Relaxed structures from a DFT study of a single Cu adatom on Ta(110) with Ru in a quarter of its top layer

They can include metastable forms and reference structures, such as a clean host or a free molecule. Learned potentials proposed many of the starting structures, and made any amorphous part.

A clean slab (Ru4Ta60), relaxed in r2SCAN+rVV10 with the first 32 atoms held:
64
Lattice="11.4114 0 0 -3.8038 10.7588 0 0 0 22.5" pbc="T T F"
Ta 0 0 2
Ta 2.853 0 2
Ta 5.706 0 2
Ta 8.559 0 2
Ta -0.951 2.69 2
Ta 1.902 2.69 2
Ta 4.755 2.69 2
Ta 7.608 2.69 2
Ta -1.902 5.38 2
Ta 0.951 5.379 2
Ta 3.804 5.38 2
Ta 6.657 5.379 2
Ta -2.853 8.069 2
Ta 0 8.069 2
Ta 2.853 8.069 2
Ta 5.706 8.069 2
Ta 0.951 1.345 4.329
Ta 3.804 1.345 4.329
Ta 6.657 1.345 4.329
Ta 9.51 1.345 4.329
Ta 0 4.035 4.329
Ta 2.853 4.035 4.329
Ta 5.706 4.035 4.329
Ta 8.559 4.035 4.329
Ta -0.951 6.724 4.329
Ta 1.902 6.724 4.329
Ta 4.755 6.724 4.329
Ta 7.608 6.724 4.329
Ta -1.902 9.414 4.329
Ta 0.951 9.414 4.329
Ta 3.804 9.414 4.329
Ta 6.657 9.414 4.329
Ta 4.712 2.72 6.644
Ta 10.417 2.72 6.644
Ta 0.994 5.349 6.644
Ta 6.7 5.349 6.644
Ta 2.81 8.1 6.644
Ta 8.516 8.1 6.644
Ta -0.908 10.728 6.644
Ta 4.798 10.728 6.644
Ta 0.023 0.033 6.67
Ta 5.729 0.033 6.67
Ta 1.879 2.657 6.67
Ta 7.584 2.657 6.67
Ta -1.879 5.412 6.67
Ta 3.827 5.412 6.67
Ta -0.023 8.036 6.67
Ta 5.683 8.036 6.67
Ru 0.951 1.345 8.681
Ru 6.657 1.345 8.681
Ru -0.951 6.724 8.681
Ru 4.755 6.724 8.681
Ta 2.853 4.035 8.832
Ta 8.559 4.035 8.832
Ta 0.951 9.414 8.832
Ta 6.657 9.414 8.832
Ta 3.804 1.345 8.868
Ta 9.51 1.345 8.868
Ta 0 4.035 8.868
Ta 5.706 4.035 8.868
Ta 1.902 6.724 8.868
Ta 7.608 6.724 8.868
Ta -1.902 9.414 8.868
Ta 3.804 9.414 8.868

A clean slab (Ru4Ta60), relaxed in PBEsol with the first 32 atoms held:
64
Lattice="11.3674 0 0 -3.7891 10.7173 0 0 0 22.4132" pbc="T T F"
Ta 0 0 1.992
Ta 2.842 0 1.992
Ta 5.684 0 1.992
Ta 8.526 0 1.992
Ta -0.947 2.679 1.992
Ta 1.895 2.679 1.992
Ta 4.736 2.679 1.992
Ta 7.578 2.679 1.992
Ta -1.895 5.359 1.992
Ta 0.947 5.359 1.992
Ta 3.789 5.359 1.992
Ta 6.631 5.359 1.992
Ta -2.842 8.038 1.992
Ta 0 8.038 1.992
Ta 2.842 8.038 1.992
Ta 5.684 8.038 1.992
Ta 0.947 1.34 4.313
Ta 3.789 1.34 4.313
Ta 6.631 1.34 4.313
Ta 9.473 1.34 4.313
Ta 0 4.019 4.313
Ta 2.842 4.019 4.313
Ta 5.684 4.019 4.313
Ta 8.525 4.019 4.313
Ta -0.947 6.698 4.313
Ta 1.895 6.698 4.313
Ta 4.736 6.698 4.313
Ta 7.578 6.698 4.313
Ta -1.895 9.378 4.313
Ta 0.947 9.378 4.313
Ta 3.789 9.378 4.313
Ta 6.631 9.378 4.313
Ta 0.02 0.029 6.642
Ta 5.704 0.029 6.642
Ta 1.874 2.65 6.642
Ta 4.697 2.707 6.618
Ta 7.558 2.65 6.642
Ta 10.381 2.707 6.618
Ta 0.987 5.331 6.618
Ta 6.67 5.331 6.618
Ta -1.874 5.388 6.642
Ta 3.81 5.388 6.642
Ta -0.02 8.009 6.642
Ta 5.663 8.009 6.642
Ta 2.802 8.066 6.618
Ta 8.486 8.066 6.618
Ta -0.908 10.689 6.618
Ta 4.776 10.689 6.618
Ru 0.947 1.34 8.652
Ru 6.631 1.34 8.652
Ru -0.947 6.698 8.652
Ru 4.736 6.698 8.652
Ta 3.789 1.34 8.826
Ta 9.473 1.34 8.826
Ta 0 4.019 8.826
Ta 2.842 4.019 8.802
Ta 5.684 4.019 8.826
Ta 8.525 4.019 8.802
Ta 1.895 6.698 8.826
Ta 7.578 6.698 8.826
Ta -1.895 9.378 8.826
Ta 0.947 9.378 8.802
Ta 3.789 9.378 8.826
Ta 6.631 9.378 8.802

A clean slab (Ru4Ta60), relaxed in RPBE with the first 32 atoms held:
64
Lattice="11.5673 0 0 -3.8558 10.9058 0 0 0 22.8073" pbc="T T F"
Ta 0 0 2.027
Ta 2.892 0 2.027
Ta 5.784 0 2.027
Ta 8.675 0 2.027
Ta -0.964 2.727 2.027
Ta 1.928 2.727 2.027
Ta 4.82 2.727 2.027
Ta 7.712 2.727 2.027
Ta -1.928 5.453 2.027
Ta 0.964 5.453 2.027
Ta 3.856 5.453 2.027
Ta 6.748 5.453 2.027
Ta -2.892 8.179 2.027
Ta 0 8.179 2.027
Ta 2.892 8.179 2.027
Ta 5.784 8.179 2.027
Ta 0.964 1.363 4.388
Ta 3.856 1.363 4.388
Ta 6.748 1.363 4.388
Ta 9.639 1.363 4.388
Ta 0 4.09 4.388
Ta 2.892 4.09 4.388
Ta 5.784 4.09 4.388
Ta 8.675 4.09 4.388
Ta -0.964 6.816 4.388
Ta 1.928 6.816 4.388
Ta 4.82 6.816 4.388
Ta 7.712 6.816 4.388
Ta -1.928 9.543 4.388
Ta 0.964 9.543 4.388
Ta 3.856 9.543 4.388
Ta 6.748 9.543 4.388
Ta 4.776 2.758 6.734
Ta 10.559 2.758 6.734
Ta 1.008 5.422 6.734
Ta 6.792 5.422 6.734
Ta 2.848 8.21 6.734
Ta 8.632 8.21 6.734
Ta -0.92 10.875 6.734
Ta 4.864 10.875 6.734
Ta 0.024 0.034 6.762
Ta 5.808 0.034 6.762
Ta 1.904 2.693 6.762
Ta 7.688 2.693 6.762
Ta -1.904 5.487 6.762
Ta 3.88 5.487 6.762
Ta -0.024 8.146 6.762
Ta 5.76 8.146 6.762
Ru 0.964 1.363 8.797
Ru 6.748 1.363 8.797
Ru -0.964 6.816 8.797
Ru 4.82 6.816 8.797
Ta 2.892 4.09 8.947
Ta 8.675 4.09 8.947
Ta 0.964 9.543 8.947
Ta 6.748 9.543 8.947
Ta 3.856 1.363 8.974
Ta 9.639 1.363 8.974
Ta 0 4.09 8.974
Ta 5.784 4.09 8.974
Ta 1.928 6.816 8.974
Ta 7.712 6.816 8.974
Ta -1.928 9.543 8.974
Ta 3.856 9.543 8.974
